Relaxed structures from a DFT study of Bi on Si's site next to interstitial N in Si (Fd-3m)

They can include metastable forms, forms that only their symmetry keeps from distorting, and reference structures, such as a clean host or a free molecule. Many lattices were held, and may come from another functional. Learned potentials proposed many of the starting structures, and made any amorphous part.

A supercell with the defect (1 Bi, 1 N and 215 Si atoms), relaxed in r2SCAN:
217
Lattice="16.3327 0 0 0 0 16.3327 0 -16.3327 0" pbc="T T T"
Si 0.685 -15.651 0.688
Si 6.148 -15.652 0.698
Si 11.561 -15.652 0.696
Si 3.406 -12.923 0.687
Si 8.847 -12.931 0.685
Si 14.29 -12.922 0.696
Si 0.684 -10.201 0.682
Si 6.124 -10.207 0.68
Si 11.569 -10.209 0.686
Si 3.407 -7.493 0.669
Si 8.846 -7.486 0.68
Si 14.29 -7.508 0.696
Si 0.687 -4.777 0.685
Si 6.132 -4.769 0.669
Si 11.561 -4.77 0.689
Si 3.416 -2.048 0.684
Si 8.839 -2.045 0.682
Si 14.289 -2.046 0.688
Si 4.775 -14.285 2.027
Si 15.654 -14.29 2.046
Si 2.04 -11.563 2.042
Si 7.486 -11.567 2.041
Si 15.65 -8.876 2.046
Si 4.764 -8.848 2.04
Si 10.207 -8.846 2.041
Si 2.05 -6.144 2.033
Si 7.487 -6.125 2.04
Si 12.924 -6.138 2.028
Si 4.784 -3.409 2.033
Si 10.202 -3.4 2.042
Si 15.657 -3.412 2.036
Si 2.052 -0.685 2.036
Si 7.517 -0.678 2.049
Si 12.93 -0.682 2.046
Si 10.207 -14.289 2.054
Si 12.929 -11.567 2.055
Si 3.429 -15.654 3.376
Si 8.863 -15.654 3.426
Si 14.297 -15.658 3.405
Si 0.68 -12.926 3.402
Si 6.118 -12.928 3.395
Si 11.569 -12.931 3.412
Si 3.404 -10.209 3.404
Si 8.847 -10.208 3.401
Si 14.293 -10.223 3.425
Si 0.688 -7.524 3.378
Si 6.127 -7.488 3.4
Si 11.566 -7.481 3.397
Si 3.422 -4.783 3.379
Si 8.848 -4.765 3.404
Si 14.292 -4.791 3.376
Si 0.691 -2.052 3.39
Si 6.162 -2.048 3.379
Si 11.563 -2.041 3.402
Si 2.075 -14.285 4.722
Si 7.47 -14.289 4.749
Si 15.652 -6.177 4.711
Si 2.064 -3.423 4.726
Si 12.924 -3.435 4.72
Si 4.816 -0.679 4.711
Si 12.936 -14.298 4.767
Si 4.765 -11.568 4.764
Si 10.206 -11.566 4.764
Si 15.648 -11.59 4.793
Si 2.042 -8.857 4.768
Si 7.487 -8.848 4.762
Si 12.929 -8.831 4.751
Si 4.77 -6.13 4.763
Si 10.208 -6.125 4.764
Si 7.497 -3.402 4.768
Si 10.23 -0.675 4.795
Si 15.667 -0.693 4.75
Si 0.713 -4.853 6.029
Si 3.492 -2.072 6.03
Si 0.747 -15.661 6.065
Si 6.127 -15.654 6.123
Si 3.405 -12.933 6.122
Si 8.82 -12.93 6.098
Si 0.681 -10.219 6.136
Si 6.126 -10.209 6.123
Si 11.569 -10.183 6.101
Si 3.411 -7.498 6.123
Si 8.847 -7.487 6.123
Si 14.292 -7.488 6.123
Si 6.137 -4.773 6.123
Si 11.572 -4.766 6.123
Si 14.301 -2.108 6.063
Si 8.858 -2.043 6.137
Si 11.605 -15.648 6.16
Si 14.286 -12.966 6.157
Si 15.679 -3.528 7.348
Si 2.168 -0.707 7.349
Si 4.76 -14.295 7.487
Si 10.172 -14.274 7.459
Si 15.724 -14.324 7.458
Si 2.044 -11.581 7.495
Si 7.482 -11.566 7.486
Si 12.915 -11.536 7.461
Si 4.766 -8.85 7.485
Si 15.651 -8.85 7.487
Si 10.206 -8.842 7.486
Si 2.048 -6.138 7.472
Si 7.491 -6.127 7.485
Si 12.935 -6.119 7.488
Si 4.777 -3.409 7.472
Si 10.221 -3.404 7.496
Si 12.969 -0.754 7.457
Si 7.49 -0.679 7.488
Si 0.765 -2.125 8.537
Si 14.738 -16.096 8.632
Si 11.35 -12.715 8.739
Si 3.399 -15.679 8.834
Si 6.121 -12.93 8.845
Si 3.405 -10.21 8.848
Si 8.783 -10.144 8.847
Si 0.682 -7.486 8.844
Si 6.089 -7.45 8.843
Si 11.568 -7.482 8.845
Si 8.849 -4.766 8.848
Si 14.318 -4.759 8.834
Si 3.365 -4.727 8.833
Si 6.124 -2.043 8.844
Si 8.847 -15.646 8.851
Si 0.685 -12.948 8.862
Si 14.285 -10.209 8.851
Si 11.589 -2.046 8.862
N 15.943 -0.975 9.077
Bi 12.982 -14.341 9.993
Si 2.037 -14.32 10.215
Si 7.48 -14.288 10.208
Si 4.762 -11.571 10.211
Si 10.11 -11.47 10.234
Si 15.678 -11.546 10.21
Si 2.053 -8.834 10.203
Si 7.438 -8.798 10.208
Si 12.928 -8.841 10.208
Si 4.729 -6.089 10.194
Si 10.211 -6.122 10.211
Si 15.654 -6.125 10.206
Si 7.474 -3.413 10.204
Si 12.96 -3.396 10.216
Si 1.983 -3.344 10.171
Si 4.764 -0.682 10.206
Si 10.186 -0.704 10.21
Si 15.455 -0.484 10.67
Si 6.122 -15.653 11.57
Si 3.4 -12.943 11.567
Si 8.825 -12.919 11.575
Si 0.7 -10.189 11.568
Si 6.115 -10.2 11.569
Si 11.557 -10.185 11.575
Si 3.399 -7.468 11.563
Si 8.837 -7.475 11.569
Si 14.292 -7.484 11.569
Si 6.106 -4.76 11.563
Si 11.582 -4.761 11.568
Si 0.667 -4.741 11.556
Si 8.828 -2.061 11.567
Si 3.378 -2.027 11.556
Si 11.473 -15.733 11.67
Si 0.737 -15.578 11.734
Si 14.371 -12.834 11.667
Si 14.215 -2.097 11.735
Si 4.765 -14.293 12.935
Si 2.043 -11.57 12.928
Si 7.474 -11.559 12.937
Si 4.757 -8.837 12.925
Si 10.197 -8.833 12.937
Si 15.653 -8.844 12.929
Si 2.033 -6.106 12.917
Si 7.475 -6.116 12.925
Si 12.933 -6.126 12.936
Si 4.745 -3.393 12.916
Si 10.209 -3.403 12.929
Si 7.484 -0.68 12.929
Si 10.178 -14.276 12.954
Si 15.664 -14.239 13.03
Si 12.915 -11.538 12.954
Si 15.656 -3.439 12.99
Si 2.08 -0.684 12.993
Si 12.877 -0.696 13.034
Si 3.433 -15.649 14.332
Si 8.827 -15.649 14.306
Si 14.28 -15.643 14.329
Si 0.696 -12.89 14.348
Si 6.119 -12.926 14.296
Si 11.567 -12.928 14.3
Si 3.402 -10.205 14.285
Si 8.844 -10.205 14.295
Si 14.286 -10.189 14.306
Si 0.679 -7.479 14.285
Si 6.124 -7.485 14.287
Si 11.564 -7.48 14.296
Si 3.4 -4.761 14.286
Si 8.843 -4.763 14.285
Si 14.288 -4.794 14.331
Si 0.685 -2.047 14.319
Si 6.118 -2.041 14.284
Si 11.527 -2.06 14.351
Si 2.04 -8.845 15.642
Si 4.764 -6.124 15.644
Si 7.484 -3.4 15.642
Si 2.053 -14.285 15.672
Si 7.479 -14.285 15.66
Si 12.921 -14.28 15.677
Si 4.76 -11.563 15.651
Si 10.206 -11.566 15.657
Si 15.645 -11.546 15.676
Si 7.483 -8.844 15.652
Si 12.924 -8.84 15.66
Si 10.202 -6.12 15.652
Si 15.653 -6.15 15.676
Si 2.05 -3.41 15.664
Si 12.924 -3.415 15.673
Si 4.791 -0.68 15.677
Si 10.185 -0.674 15.677
Si 15.652 -0.68 15.668
